Relaxed crystal structures

Cr3Al (R-3m), relaxed in r2SCAN:
{"group": "R-3m", "cell": {"a": 4.216, "c": 20.69}, "sites": [["Al", "6c", 0, 0, 0.0641], ["Cr", "6c", 0, 0, 0.1911], ["Cr", "6c", 0, 0, 0.3166], ["Cr", "6c", 0, 0, 0.44]]}
